Relaxed structures from a DFT study of an adlayer of CH3O on N/Ti-terminated TiN(100)

They can include metastable forms and reference structures, such as a clean host or a free molecule. Learned potentials proposed many of the starting structures, and made any amorphous part.

A slab (C4H12N48O4Ti48), relaxed in rev-vdW-DF2 with the first 48 atoms held:
116
Lattice="10.7848 0 0 -4.148 9.9552 0 0 0 25" pbc="T T F"
N 0.01 0 6
Ti 2.084 0.415 6
N 4.158 0.83 6
Ti 6.232 1.244 6
N 8.306 1.659 6
Ti -0.405 2.074 6
N 1.669 2.489 6
Ti 3.743 2.904 6
N 5.817 3.318 6
Ti 7.891 3.733 6
N -0.82 4.148 6
Ti 1.254 4.563 6
N 3.328 4.978 6
Ti 5.402 5.392 6
N 7.476 5.807 6
Ti -1.234 6.222 6
N 0.84 6.637 6
Ti 2.914 7.052 6
N 4.988 7.466 6
Ti 7.062 7.881 6
N -1.649 8.296 6
Ti 0.425 8.711 6
N 2.499 9.126 6
Ti 4.573 9.54 6
Ti 0.01 0 8.115
N 2.084 0.415 8.115
Ti 4.158 0.83 8.115
N 6.232 1.244 8.115
Ti 8.306 1.659 8.115
N -0.405 2.074 8.115
Ti 1.669 2.489 8.115
N 3.743 2.904 8.115
Ti 5.817 3.318 8.115
N 7.891 3.733 8.115
Ti -0.82 4.148 8.115
N 1.254 4.563 8.115
Ti 3.328 4.978 8.115
N 5.402 5.392 8.115
Ti 7.476 5.807 8.115
N -1.234 6.222 8.115
Ti 0.84 6.637 8.115
N 2.914 7.052 8.115
Ti 4.988 7.466 8.115
N 7.062 7.881 8.115
Ti -1.649 8.296 8.115
N 0.425 8.711 8.115
Ti 2.499 9.126 8.115
N 4.573 9.54 8.115
N 0.001 0 10.244
Ti 2.084 0.415 10.216
N 4.167 0.83 10.244
Ti 6.26 1.246 10.23
Ti -0.445 2.068 10.211
N 1.669 2.489 10.243
Ti 3.787 2.909 10.207
Ti 7.855 3.702 10.216
N -0.828 4.147 10.241
Ti 1.261 4.563 10.221
N 3.33 4.983 10.241
Ti 5.402 5.392 10.224
N 7.475 5.802 10.241
Ti -1.241 6.221 10.221
N 0.848 6.638 10.241
Ti 2.95 7.083 10.216
Ti 7.018 7.876 10.207
N -1.65 8.296 10.242
Ti 0.465 8.717 10.211
Ti 4.544 9.539 10.23
N 8.305 1.655 10.28
N 5.816 3.316 10.271
N 4.988 7.469 10.271
N 2.5 9.129 10.28
Ti 0.023 0.002 12.223
Ti 4.145 0.828 12.224
Ti 1.669 2.491 12.219
Ti -0.808 4.156 12.223
Ti 3.323 4.971 12.222
Ti 7.482 5.814 12.222
Ti 0.828 6.629 12.223
Ti -1.65 8.294 12.219
N 6.217 1.251 12.321
N -0.383 2.079 12.331
N 3.731 2.9 12.35
N 7.899 3.748 12.334
N 5.402 5.393 12.3
N 2.906 7.037 12.335
N 7.073 7.885 12.35
N 0.403 8.706 12.331
N 4.588 9.534 12.321
N 2.084 0.415 12.38
N 1.255 4.561 12.384
N -1.235 6.224 12.384
Ti 8.31 1.675 12.549
Ti 2.495 9.11 12.548
Ti 5.803 3.319 12.567
Ti 5.001 7.466 12.568
O 8.467 1.605 14.375
O 5.866 3.464 14.395
O 4.939 7.323 14.396
O 2.333 9.181 14.375
H 6.711 5.245 15.045
H 0.474 9.819 15.03
H 10.322 0.991 15.064
H 4.09 5.548 15.055
H 5.968 1.048 15.205
H 4.844 9.739 15.199
C 9.236 0.858 15.273
H 7.7 3.752 15.294
C 6.675 4.164 15.301
C 4.13 6.63 15.306
H 3.106 7.044 15.3
C 1.557 9.932 15.264
H 9.056 1.2 16.308
H 6.264 4.079 16.323
H 4.544 6.717 16.326
H 1.709 9.577 16.299

A slab (C4H12N48O4Ti48), relaxed in rev-vdW-DF2 with the first 48 atoms held:
116
Lattice="10.7848 0 0 -4.148 9.9552 0 0 0 25" pbc="T T F"
N 0.01 0 6
Ti 2.084 0.415 6
N 4.158 0.83 6
Ti 6.232 1.244 6
N 8.306 1.659 6
Ti -0.405 2.074 6
N 1.669 2.489 6
Ti 3.743 2.904 6
N 5.817 3.318 6
Ti 7.891 3.733 6
N -0.82 4.148 6
Ti 1.254 4.563 6
N 3.328 4.978 6
Ti 5.402 5.392 6
N 7.476 5.807 6
Ti -1.234 6.222 6
N 0.84 6.637 6
Ti 2.914 7.052 6
N 4.988 7.466 6
Ti 7.062 7.881 6
N -1.649 8.296 6
Ti 0.425 8.711 6
N 2.499 9.126 6
Ti 4.573 9.54 6
Ti 0.01 0 8.115
N 2.084 0.415 8.115
Ti 4.158 0.83 8.115
N 6.232 1.244 8.115
Ti 8.306 1.659 8.115
N -0.405 2.074 8.115
Ti 1.669 2.489 8.115
N 3.743 2.904 8.115
Ti 5.817 3.318 8.115
N 7.891 3.733 8.115
Ti -0.82 4.148 8.115
N 1.254 4.563 8.115
Ti 3.328 4.978 8.115
N 5.402 5.392 8.115
Ti 7.476 5.807 8.115
N -1.234 6.222 8.115
Ti 0.84 6.637 8.115
N 2.914 7.052 8.115
Ti 4.988 7.466 8.115
N 7.062 7.881 8.115
Ti -1.649 8.296 8.115
N 0.425 8.711 8.115
Ti 2.499 9.126 8.115
N 4.573 9.54 8.115
Ti 2.117 0.419 10.215
Ti 6.234 1.246 10.227
Ti -0.434 2.072 10.213
N 1.664 2.494 10.243
Ti 3.753 2.875 10.213
N 5.819 3.319 10.241
Ti 7.892 3.736 10.227
N -0.819 4.15 10.241
Ti 1.245 4.595 10.215
N 3.335 4.975 10.243
Ti 5.435 5.396 10.215
Ti -1.232 6.224 10.227
Ti 2.884 7.05 10.213
N 4.983 7.472 10.243
Ti 7.071 7.853 10.213
N -1.647 8.297 10.241
Ti 0.426 8.713 10.227
N 2.499 9.128 10.241
Ti 4.564 9.572 10.215
N -4.131 9.953 10.243
N 4.165 0.827 10.271
N 8.301 1.665 10.271
N 7.484 5.805 10.271
N 0.835 6.643 10.271
Ti 0.001 0.008 12.217
Ti 1.681 2.483 12.217
Ti 5.815 3.319 12.225
Ti -0.818 4.146 12.225
Ti 3.319 4.986 12.217
Ti 4.999 7.461 12.217
Ti -1.652 8.296 12.225
Ti 2.5 9.124 12.225
N 2.072 0.414 12.345
N 6.23 1.246 12.33
N 7.894 3.732 12.33
N 1.258 4.552 12.345
N 5.391 5.392 12.345
N -1.236 6.224 12.33
N 0.427 8.71 12.33
N 4.577 9.529 12.345
N -0.393 2.079 12.35
N 3.743 2.916 12.35
N 2.925 7.056 12.35
N 7.062 7.894 12.35
Ti 4.154 0.839 12.575
Ti 8.316 1.659 12.575
Ti 7.472 5.816 12.575
Ti 0.85 6.636 12.576
O 4.081 0.731 14.409
O 8.245 1.55 14.409
O 7.399 5.709 14.408
O 0.779 6.527 14.409
H 5.771 4.66 15.147
H 6.506 0.765 15.219
H 7.351 3.805 15.225
H 0.448 4.62 15.152
H -0.958 5.74 15.22
H -0.12 8.78 15.221
H -1.698 9.643 15.152
H 3.765 9.6 15.155
C 7.606 0.699 15.322
C 6.859 4.791 15.321
C 0.141 5.674 15.322
C -0.607 9.769 15.322
H 3.681 0.175 16.355
H 7.882 0.971 16.355
H 6.994 5.156 16.354
H 0.42 5.944 16.355

A slab (C4H12N48O4Ti48), relaxed in rev-vdW-DF2 with the first 48 atoms held:
116
Lattice="10.7848 0 0 -4.148 9.9552 0 0 0 25" pbc="T T F"
N 0.01 0 6
Ti 2.084 0.415 6
N 4.158 0.83 6
Ti 6.232 1.244 6
N 8.306 1.659 6
Ti -0.405 2.074 6
N 1.669 2.489 6
Ti 3.743 2.904 6
N 5.817 3.318 6
Ti 7.891 3.733 6
N -0.82 4.148 6
Ti 1.254 4.563 6
N 3.328 4.978 6
Ti 5.402 5.392 6
N 7.476 5.807 6
Ti -1.234 6.222 6
N 0.84 6.637 6
Ti 2.914 7.052 6
N 4.988 7.466 6
Ti 7.062 7.881 6
N -1.649 8.296 6
Ti 0.425 8.711 6
N 2.499 9.126 6
Ti 4.573 9.54 6
Ti 0.01 0 8.115
N 2.084 0.415 8.115
Ti 4.158 0.83 8.115
N 6.232 1.244 8.115
Ti 8.306 1.659 8.115
N -0.405 2.074 8.115
Ti 1.669 2.489 8.115
N 3.743 2.904 8.115
Ti 5.817 3.318 8.115
N 7.891 3.733 8.115
Ti -0.82 4.148 8.115
N 1.254 4.563 8.115
Ti 3.328 4.978 8.115
N 5.402 5.392 8.115
Ti 7.476 5.807 8.115
N -1.234 6.222 8.115
Ti 0.84 6.637 8.115
N 2.914 7.052 8.115
Ti 4.988 7.466 8.115
N 7.062 7.881 8.115
Ti -1.649 8.296 8.115
N 0.425 8.711 8.115
Ti 2.499 9.126 8.115
N 4.573 9.54 8.115
Ti 2.114 0.416 10.213
Ti 6.23 1.243 10.227
Ti -0.438 2.07 10.215
N 1.663 2.491 10.243
Ti 3.752 2.872 10.215
N 5.817 3.316 10.241
Ti 7.89 3.731 10.227
N -0.821 4.147 10.241
Ti 1.244 4.591 10.213
N 3.333 4.973 10.243
Ti 5.432 5.394 10.213
Ti -1.237 6.22 10.227
Ti 2.881 7.048 10.215
N 4.981 7.469 10.243
Ti 7.071 7.849 10.215
N -1.649 8.294 10.241
Ti 0.424 8.708 10.227
N 2.497 9.125 10.241
Ti 4.563 9.568 10.213
N -4.133 9.95 10.243
N 4.163 0.824 10.271
N 8.299 1.661 10.271
N 7.481 5.801 10.271
N 0.832 6.639 10.271
Ti -0.001 0.006 12.217
Ti 1.679 2.481 12.217
Ti 5.816 3.32 12.225
Ti -0.817 4.147 12.225
Ti 3.317 4.983 12.217
Ti 4.997 7.458 12.217
Ti -1.651 8.298 12.225
Ti 2.501 9.125 12.225
N 6.234 1.242 12.331
N -0.393 2.075 12.345
N 3.739 2.915 12.345
N 7.889 3.734 12.33
N -1.233 6.22 12.331
N 2.925 7.052 12.345
N 7.057 7.892 12.345
N 0.422 8.711 12.33
N 2.072 0.41 12.35
N 1.254 4.55 12.35
N 5.391 5.388 12.35
N 4.573 9.528 12.35
Ti 4.148 0.83 12.575
Ti 8.31 1.65 12.575
Ti 7.466 5.807 12.575
Ti 0.844 6.627 12.575
O 4.218 0.939 14.409
O 8.384 1.757 14.408
O 7.536 5.916 14.409
O 0.919 6.734 14.408
H -0.773 2.812 15.142
H 4.569 2.846 15.142
H -2.893 7.822 15.143
H 2.546 7.789 15.141
H 5.961 1.709 15.224
H 8.429 3.663 15.222
H -1.504 6.681 15.225
H 0.963 8.639 15.224
C 4.862 1.79 15.32
C 8.923 2.678 15.319
C -2.603 6.764 15.321
C 1.459 7.655 15.319
H 4.574 1.53 16.353
H 8.793 2.314 16.353
H 7.893 6.505 16.354
H 1.33 7.29 16.353

A slab (C4H12N48O4Ti48), relaxed in rev-vdW-DF2 with the first 48 atoms held:
116
Lattice="10.7848 0 0 -4.148 9.9552 0 0 0 25" pbc="T T F"
N 0.01 0 6
Ti 2.084 0.415 6
N 4.158 0.83 6
Ti 6.232 1.244 6
N 8.306 1.659 6
Ti -0.405 2.074 6
N 1.669 2.489 6
Ti 3.743 2.904 6
N 5.817 3.318 6
Ti 7.891 3.733 6
N -0.82 4.148 6
Ti 1.254 4.563 6
N 3.328 4.978 6
Ti 5.402 5.392 6
N 7.476 5.807 6
Ti -1.234 6.222 6
N 0.84 6.637 6
Ti 2.914 7.052 6
N 4.988 7.466 6
Ti 7.062 7.881 6
N -1.649 8.296 6
Ti 0.425 8.711 6
N 2.499 9.126 6
Ti 4.573 9.54 6
Ti 0.01 0 8.115
N 2.084 0.415 8.115
Ti 4.158 0.83 8.115
N 6.232 1.244 8.115
Ti 8.306 1.659 8.115
N -0.405 2.074 8.115
Ti 1.669 2.489 8.115
N 3.743 2.904 8.115
Ti 5.817 3.318 8.115
N 7.891 3.733 8.115
Ti -0.82 4.148 8.115
N 1.254 4.563 8.115
Ti 3.328 4.978 8.115
N 5.402 5.392 8.115
Ti 7.476 5.807 8.115
N -1.234 6.222 8.115
Ti 0.84 6.637 8.115
N 2.914 7.052 8.115
Ti 4.988 7.466 8.115
N 7.062 7.881 8.115
Ti -1.649 8.296 8.115
N 0.425 8.711 8.115
Ti 2.499 9.126 8.115
N 4.573 9.54 8.115
Ti 2.04 0.402 10.21
N 4.158 0.835 10.248
Ti 6.278 1.262 10.208
Ti -0.441 2.04 10.218
N 1.664 2.489 10.243
Ti 3.746 2.947 10.212
N 5.819 3.317 10.239
Ti 7.883 3.731 10.223
N -0.814 4.146 10.246
Ti 1.286 4.579 10.219
Ti 5.411 5.383 10.224
Ti -1.266 6.227 10.212
N 0.835 6.634 10.24
Ti 2.921 7.007 10.216
N 4.988 7.471 10.243
Ti 7.069 7.883 10.225
N -1.651 8.298 10.239
Ti 0.417 8.696 10.217
N 2.507 9.121 10.246
Ti 4.607 9.578 10.217
N 8.306 1.663 10.275
N 3.336 4.977 10.274
N 7.474 5.807 10.265
N -4.138 9.953 10.276
Ti 4.158 0.82 12.214
Ti 1.678 2.493 12.221
Ti 5.814 3.317 12.226
Ti -0.826 4.157 12.217
Ti 0.845 6.646 12.223
Ti 4.987 7.456 12.219
Ti -1.646 8.296 12.228
Ti 2.491 9.13 12.218
N 2.1 0.424 12.346
N 6.221 1.238 12.349
N -0.389 2.09 12.337
N 7.894 3.743 12.31
N 1.24 4.561 12.347
N 5.401 5.393 12.328
N 2.912 7.067 12.349
N 7.062 7.87 12.315
N 4.561 9.524 12.337
N 3.746 2.89 12.352
N -1.227 6.224 12.355
N 0.427 8.714 12.38
Ti 0.023 0.005 12.554
Ti 8.297 1.655 12.559
Ti 3.323 4.974 12.562
Ti 7.487 5.812 12.585
O 8.362 1.802 14.393
O 3.216 5.047 14.405
O 7.387 5.702 14.411
O 6.627 9.806 14.383
H 9.209 3.599 14.998
H 6.026 7.935 15.034
H 6.678 3.876 15.098
H 1.313 5.218 15.208
H 2.278 6.734 15.161
H -0.575 2.118 15.259
C 9.181 2.521 15.273
C 6.616 4.961 15.322
H 5.555 5.26 15.278
C 2.336 5.636 15.315
C 5.903 9.01 15.28
H 4.829 9.277 15.252
H 8.786 2.455 16.302
H 6.995 5.113 16.348
H 6.274 9.161 16.309
H 2.671 5.455 16.352

A slab (C6H18N48O6Ti48), relaxed in rev-vdW-DF2 with the first 48 atoms held:
126
Lattice="10.7848 0 0 -4.148 9.9552 0 0 0 25" pbc="T T F"
N 0.01 0 6
Ti 2.084 0.415 6
N 4.158 0.83 6
Ti 6.232 1.244 6
N 8.306 1.659 6
Ti -0.405 2.074 6
N 1.669 2.489 6
Ti 3.743 2.904 6
N 5.817 3.318 6
Ti 7.891 3.733 6
N -0.82 4.148 6
Ti 1.254 4.563 6
N 3.328 4.978 6
Ti 5.402 5.392 6
N 7.476 5.807 6
Ti -1.234 6.222 6
N 0.84 6.637 6
Ti 2.914 7.052 6
N 4.988 7.466 6
Ti 7.062 7.881 6
N -1.649 8.296 6
Ti 0.425 8.711 6
N 2.499 9.126 6
Ti 4.573 9.54 6
Ti 0.01 0 8.115
N 2.084 0.415 8.115
Ti 4.158 0.83 8.115
N 6.232 1.244 8.115
Ti 8.306 1.659 8.115
N -0.405 2.074 8.115
Ti 1.669 2.489 8.115
N 3.743 2.904 8.115
Ti 5.817 3.318 8.115
N 7.891 3.733 8.115
Ti -0.82 4.148 8.115
N 1.254 4.563 8.115
Ti 3.328 4.978 8.115
N 5.402 5.392 8.115
Ti 7.476 5.807 8.115
N -1.234 6.222 8.115
Ti 0.84 6.637 8.115
N 2.914 7.052 8.115
Ti 4.988 7.466 8.115
N 7.062 7.881 8.115
Ti -1.649 8.296 8.115
N 0.425 8.711 8.115
Ti 2.499 9.126 8.115
N 4.573 9.54 8.115
N 0.011 0.006 10.24
Ti 2.084 0.417 10.219
N 4.159 0.823 10.239
Ti 6.22 1.28 10.207
N 8.314 1.653 10.245
Ti -0.372 2.113 10.21
Ti 3.737 2.905 10.215
Ti 7.892 3.737 10.216
Ti 1.226 4.564 10.223
N 3.322 4.975 10.243
Ti 5.403 5.39 10.212
N 7.482 5.808 10.245
Ti -1.208 6.221 10.224
Ti 2.913 7.047 10.215
Ti 7.067 7.878 10.217
Ti 0.395 8.673 10.21
N 2.493 9.13 10.244
Ti 4.588 9.501 10.211
N 1.674 2.493 10.267
N 5.816 3.321 10.262
N -0.823 4.151 10.276
N 0.842 6.633 10.275
N 4.99 7.46 10.264
N -1.654 8.293 10.267
Ti 4.164 0.835 12.213
Ti 8.295 1.662 12.211
Ti 3.336 4.979 12.211
Ti 7.465 5.804 12.217
Ti 2.511 9.121 12.21
Ti -4.14 9.953 12.211
N 2.085 0.418 12.298
N 6.238 1.232 12.341
N -0.41 2.059 12.334
N 3.744 2.904 12.319
N 7.878 3.727 12.305
N 1.27 4.559 12.315
N 5.4 5.39 12.321
N -1.252 6.23 12.313
N 2.927 7.053 12.308
N 7.061 7.881 12.328
N 0.433 8.727 12.324
N 4.572 9.551 12.347
Ti 1.68 2.488 12.573
Ti 5.823 3.308 12.583
Ti -0.819 4.137 12.551
Ti 0.838 6.649 12.556
Ti 4.982 7.464 12.576
Ti -1.659 8.299 12.557
O 1.646 2.399 14.397
O 5.737 3.356 14.401
O -0.996 4.217 14.367
O 0.971 6.602 14.367
O 5.038 7.513 14.406
O -1.591 8.454 14.388
H 3.395 0.297 15.004
H 7.912 4.774 15.04
H 1.629 4.842 15.221
H -1.579 6.032 15.17
H 3.897 3.501 15.335
C -1.798 4.952 15.255
H 4.899 4.997 15.34
H 6.746 8.276 15.293
H 0.251 8.772 15.262
C -0.778 9.173 15.274
H 0.92 0.73 15.377
C 0.893 1.835 15.435
H -0.155 2.18 15.378
C 4.928 3.894 15.416
C 1.683 5.935 15.374
H 2.742 6.258 15.368
C 5.646 8.271 15.415
H 5.282 9.318 15.387
H -1.608 4.627 16.294
H -1.175 9.099 16.303
H 1.311 2.136 16.413
H 5.333 3.619 16.405
H 1.251 6.174 16.363
H 5.401 7.851 16.407

A slab (C6H18N48O6Ti48), relaxed in rev-vdW-DF2 with the first 48 atoms held:
126
Lattice="10.7848 0 0 -4.148 9.9552 0 0 0 25" pbc="T T F"
N 0.01 0 6
Ti 2.084 0.415 6
N 4.158 0.83 6
Ti 6.232 1.244 6
N 8.306 1.659 6
Ti -0.405 2.074 6
N 1.669 2.489 6
Ti 3.743 2.904 6
N 5.817 3.318 6
Ti 7.891 3.733 6
N -0.82 4.148 6
Ti 1.254 4.563 6
N 3.328 4.978 6
Ti 5.402 5.392 6
N 7.476 5.807 6
Ti -1.234 6.222 6
N 0.84 6.637 6
Ti 2.914 7.052 6
N 4.988 7.466 6
Ti 7.062 7.881 6
N -1.649 8.296 6
Ti 0.425 8.711 6
N 2.499 9.126 6
Ti 4.573 9.54 6
Ti 0.01 0 8.115
N 2.084 0.415 8.115
Ti 4.158 0.83 8.115
N 6.232 1.244 8.115
Ti 8.306 1.659 8.115
N -0.405 2.074 8.115
Ti 1.669 2.489 8.115
N 3.743 2.904 8.115
Ti 5.817 3.318 8.115
N 7.891 3.733 8.115
Ti -0.82 4.148 8.115
N 1.254 4.563 8.115
Ti 3.328 4.978 8.115
N 5.402 5.392 8.115
Ti 7.476 5.807 8.115
N -1.234 6.222 8.115
Ti 0.84 6.637 8.115
N 2.914 7.052 8.115
Ti 4.988 7.466 8.115
N 7.062 7.881 8.115
Ti -1.649 8.296 8.115
N 0.425 8.711 8.115
Ti 2.499 9.126 8.115
N 4.573 9.54 8.115
N 0.01 0.006 10.239
Ti 2.084 0.416 10.219
N 4.159 0.823 10.239
Ti 6.219 1.28 10.207
N 8.314 1.653 10.245
Ti -0.373 2.112 10.21
Ti 3.738 2.905 10.215
Ti 7.892 3.737 10.215
Ti 1.226 4.565 10.222
N 3.322 4.976 10.243
Ti 5.403 5.39 10.212
N 7.482 5.808 10.245
Ti -1.208 6.221 10.224
Ti 2.914 7.048 10.215
Ti 7.065 7.877 10.218
Ti 0.395 8.672 10.21
N 2.493 9.13 10.244
Ti 4.588 9.501 10.21
N 1.674 2.493 10.266
N 5.816 3.321 10.262
N -0.823 4.151 10.276
N 0.843 6.633 10.275
N 4.989 7.46 10.265
N -1.654 8.293 10.268
Ti 4.163 0.834 12.213
Ti 8.295 1.662 12.211
Ti 3.338 4.98 12.211
Ti 7.465 5.803 12.216
Ti 2.512 9.121 12.21
Ti -4.141 9.953 12.211
N 2.084 0.417 12.298
N 6.238 1.231 12.34
N -0.411 2.059 12.331
N 3.744 2.904 12.321
N 7.877 3.726 12.306
N 1.27 4.559 12.316
N 5.4 5.389 12.318
N -1.252 6.229 12.313
N 2.929 7.054 12.31
N 7.059 7.88 12.33
N 0.433 8.726 12.324
N 4.571 9.552 12.345
Ti 1.681 2.49 12.562
Ti 5.823 3.308 12.582
Ti -0.819 4.136 12.551
Ti 0.838 6.648 12.557
Ti 4.984 7.465 12.59
Ti -1.659 8.298 12.555
O 1.632 2.378 14.392
O 5.734 3.352 14.401
O -0.996 4.212 14.367
O 0.968 6.598 14.368
O 5.047 7.489 14.411
O -1.591 8.452 14.387
H 3.393 0.296 15.002
H 7.911 4.767 15.038
H 0.821 0.623 15.136
H 1.601 4.83 15.226
H -1.58 6.026 15.171
C 0.843 1.713 15.341
H -0.188 2.11 15.325
H 3.882 3.441 15.321
C -1.8 4.946 15.255
H 4.843 4.963 15.341
H 6.821 8.071 15.307
H 0.248 8.771 15.267
C -0.781 9.173 15.275
C 4.902 3.861 15.412
C 1.667 5.923 15.377
H 2.73 6.233 15.375
C 5.734 8.029 15.506
H 5.371 9.053 15.721
H -1.61 4.62 16.294
H -1.183 9.102 16.302
H 1.264 1.856 16.352
H 5.308 3.594 16.403
H 1.236 6.169 16.365
H 5.56 7.41 16.405

A slab (C6H18N48O6Ti48), relaxed in rev-vdW-DF2 with the first 48 atoms held:
126
Lattice="10.7848 0 0 -4.148 9.9552 0 0 0 25" pbc="T T F"
N 0.01 0 6
Ti 2.084 0.415 6
N 4.158 0.83 6
Ti 6.232 1.244 6
N 8.306 1.659 6
Ti -0.405 2.074 6
N 1.669 2.489 6
Ti 3.743 2.904 6
N 5.817 3.318 6
Ti 7.891 3.733 6
N -0.82 4.148 6
Ti 1.254 4.563 6
N 3.328 4.978 6
Ti 5.402 5.392 6
N 7.476 5.807 6
Ti -1.234 6.222 6
N 0.84 6.637 6
Ti 2.914 7.052 6
N 4.988 7.466 6
Ti 7.062 7.881 6
N -1.649 8.296 6
Ti 0.425 8.711 6
N 2.499 9.126 6
Ti 4.573 9.54 6
Ti 0.01 0 8.115
N 2.084 0.415 8.115
Ti 4.158 0.83 8.115
N 6.232 1.244 8.115
Ti 8.306 1.659 8.115
N -0.405 2.074 8.115
Ti 1.669 2.489 8.115
N 3.743 2.904 8.115
Ti 5.817 3.318 8.115
N 7.891 3.733 8.115
Ti -0.82 4.148 8.115
N 1.254 4.563 8.115
Ti 3.328 4.978 8.115
N 5.402 5.392 8.115
Ti 7.476 5.807 8.115
N -1.234 6.222 8.115
Ti 0.84 6.637 8.115
N 2.914 7.052 8.115
Ti 4.988 7.466 8.115
N 7.062 7.881 8.115
Ti -1.649 8.296 8.115
N 0.425 8.711 8.115
Ti 2.499 9.126 8.115
N 4.573 9.54 8.115
N 0.004 -0.001 10.244
Ti 2.083 0.417 10.212
N 4.164 0.832 10.243
Ti 6.26 1.243 10.222
Ti -0.406 2.07 10.215
Ti 3.748 2.902 10.215
Ti 7.859 3.695 10.21
N -0.827 4.154 10.245
Ti 1.267 4.527 10.207
N 3.328 4.984 10.239
Ti 5.402 5.392 10.219
N 7.476 5.801 10.239
Ti -1.249 6.262 10.21
N 0.846 6.633 10.244
Ti 2.943 7.09 10.211
Ti 7.058 7.885 10.218
Ti 0.424 8.715 10.215
Ti 4.547 9.542 10.224
N 8.309 1.656 10.276
N 1.671 2.486 10.262
N 5.812 3.314 10.266
N 4.993 7.47 10.268
N -1.651 8.302 10.265
N 2.495 9.129 10.275
Ti 0.022 0.004 12.216
Ti 4.149 0.827 12.211
Ti -0.809 4.145 12.211
Ti 3.323 4.973 12.213
Ti 7.48 5.809 12.211
Ti 0.827 6.641 12.211
N 2.086 0.418 12.318
N 6.216 1.248 12.316
N -0.391 2.081 12.306
N 3.742 2.903 12.321
N 7.897 3.748 12.331
N 1.248 4.576 12.34
N 5.402 5.39 12.298
N -1.233 6.211 12.344
N 2.905 7.036 12.324
N 7.064 7.882 12.33
N 0.409 8.708 12.31
N 4.59 9.533 12.313
Ti 8.306 1.671 12.551
Ti 1.663 2.499 12.581
Ti 5.806 3.318 12.563
Ti 4.997 7.464 12.556
Ti -1.645 8.297 12.589
Ti 2.5 9.114 12.557
O 8.483 1.594 14.368
O 1.753 2.453 14.401
O 5.852 3.427 14.392
O 4.929 7.311 14.387
O -1.711 8.274 14.411
O 2.371 9.165 14.368
H -0.421 1.042 15.037
H 4.094 5.513 15.008
H 5.889 0.977 15.228
H 6.659 5.176 15.154
H 4.924 9.736 15.167
H 2.648 0.833 15.324
C 9.289 0.861 15.253
H 3.605 2.358 15.319
H 7.668 3.688 15.335
C 6.637 4.085 15.349
C 4.119 6.592 15.277
H 3.09 6.993 15.267
H 7.297 7.677 15.292
C 2.586 1.935 15.406
H 0.62 9.525 15.394
C 1.681 9.84 15.384
C -2.404 7.736 15.503
H -2.03 6.72 15.734
H 9.1 1.183 16.293
H 4.52 6.668 16.304
H 2.18 2.191 16.401
H 6.212 3.933 16.358
H -2.25 8.367 16.398
H 2.125 9.599 16.366

A slab (C6H18N48O6Ti48), relaxed in rev-vdW-DF2 with the first 48 atoms held:
126
Lattice="10.7848 0 0 -4.148 9.9552 0 0 0 25" pbc="T T F"
N 0.01 0 6
Ti 2.084 0.415 6
N 4.158 0.83 6
Ti 6.232 1.244 6
N 8.306 1.659 6
Ti -0.405 2.074 6
N 1.669 2.489 6
Ti 3.743 2.904 6
N 5.817 3.318 6
Ti 7.891 3.733 6
N -0.82 4.148 6
Ti 1.254 4.563 6
N 3.328 4.978 6
Ti 5.402 5.392 6
N 7.476 5.807 6
Ti -1.234 6.222 6
N 0.84 6.637 6
Ti 2.914 7.052 6
N 4.988 7.466 6
Ti 7.062 7.881 6
N -1.649 8.296 6
Ti 0.425 8.711 6
N 2.499 9.126 6
Ti 4.573 9.54 6
Ti 0.01 0 8.115
N 2.084 0.415 8.115
Ti 4.158 0.83 8.115
N 6.232 1.244 8.115
Ti 8.306 1.659 8.115
N -0.405 2.074 8.115
Ti 1.669 2.489 8.115
N 3.743 2.904 8.115
Ti 5.817 3.318 8.115
N 7.891 3.733 8.115
Ti -0.82 4.148 8.115
N 1.254 4.563 8.115
Ti 3.328 4.978 8.115
N 5.402 5.392 8.115
Ti 7.476 5.807 8.115
N -1.234 6.222 8.115
Ti 0.84 6.637 8.115
N 2.914 7.052 8.115
Ti 4.988 7.466 8.115
N 7.062 7.881 8.115
Ti -1.649 8.296 8.115
N 0.425 8.711 8.115
Ti 2.499 9.126 8.115
N 4.573 9.54 8.115
N 0.004 0.004 10.247
Ti 2.092 0.418 10.217
N 4.157 0.828 10.239
Ti 6.222 1.239 10.214
N 8.312 1.654 10.245
Ti -0.374 2.115 10.211
Ti 3.741 2.895 10.213
Ti 7.89 3.74 10.215
Ti 1.226 4.521 10.212
N 3.322 4.981 10.247
Ti 5.41 5.395 10.217
N 7.475 5.806 10.239
Ti -1.244 6.217 10.214
N 0.846 6.631 10.245
Ti 2.944 7.092 10.211
Ti 7.059 7.872 10.213
Ti 0.424 8.717 10.215
Ti 4.544 9.498 10.212
N 1.675 2.485 10.272
N 5.816 3.317 10.259
N -0.825 4.15 10.27
N 4.993 7.463 10.272
N -1.651 8.295 10.259
N 2.494 9.127 10.27
Ti 4.159 0.828 12.218
Ti 8.299 1.663 12.207
Ti 3.334 4.973 12.211
Ti 7.477 5.806 12.218
Ti 0.832 6.641 12.208
Ti -4.132 9.95 12.211
N 2.083 0.406 12.307
N 6.232 1.253 12.31
N -0.419 2.058 12.328
N 3.746 2.905 12.331
N 7.891 3.728 12.318
N 1.267 4.577 12.329
N 5.401 5.384 12.307
N -1.234 6.231 12.31
N 2.9 7.036 12.328
N 7.065 7.883 12.331
N 0.425 8.706 12.318
N 4.586 9.554 12.329
Ti -0.827 4.145 12.547
Ti 2.492 9.122 12.547
Ti 1.678 2.49 12.561
Ti 5.811 3.314 12.583
Ti 4.996 7.467 12.561
Ti -1.656 8.292 12.583
O 1.601 2.342 14.386
O 5.916 3.42 14.402
O -0.784 4.287 14.375
O 4.92 7.319 14.386
O -1.551 8.397 14.401
O 2.534 9.263 14.376
H 0.777 0.542 15.014
H 7.266 1.177 15.048
H 4.094 5.519 15.013
H -0.194 6.156 15.04
H 3.331 0.249 15.116
H 6.646 5.227 15.118
C 7.389 0.101 15.289
C 0.799 1.621 15.28
H -0.234 2.015 15.271
H 7.722 3.812 15.339
C 6.667 4.141 15.344
H 0.999 4.815 15.274
C -0.075 5.08 15.286
C 4.117 6.598 15.279
H 3.084 6.992 15.271
H 0.255 8.787 15.341
C -0.798 9.118 15.344
H 4.317 9.795 15.273
H 1.203 1.701 16.305
H -0.463 4.927 16.309
H 4.52 6.678 16.304
H 2.856 9.896 16.312
H 6.243 3.997 16.353
H -1.224 8.976 16.353
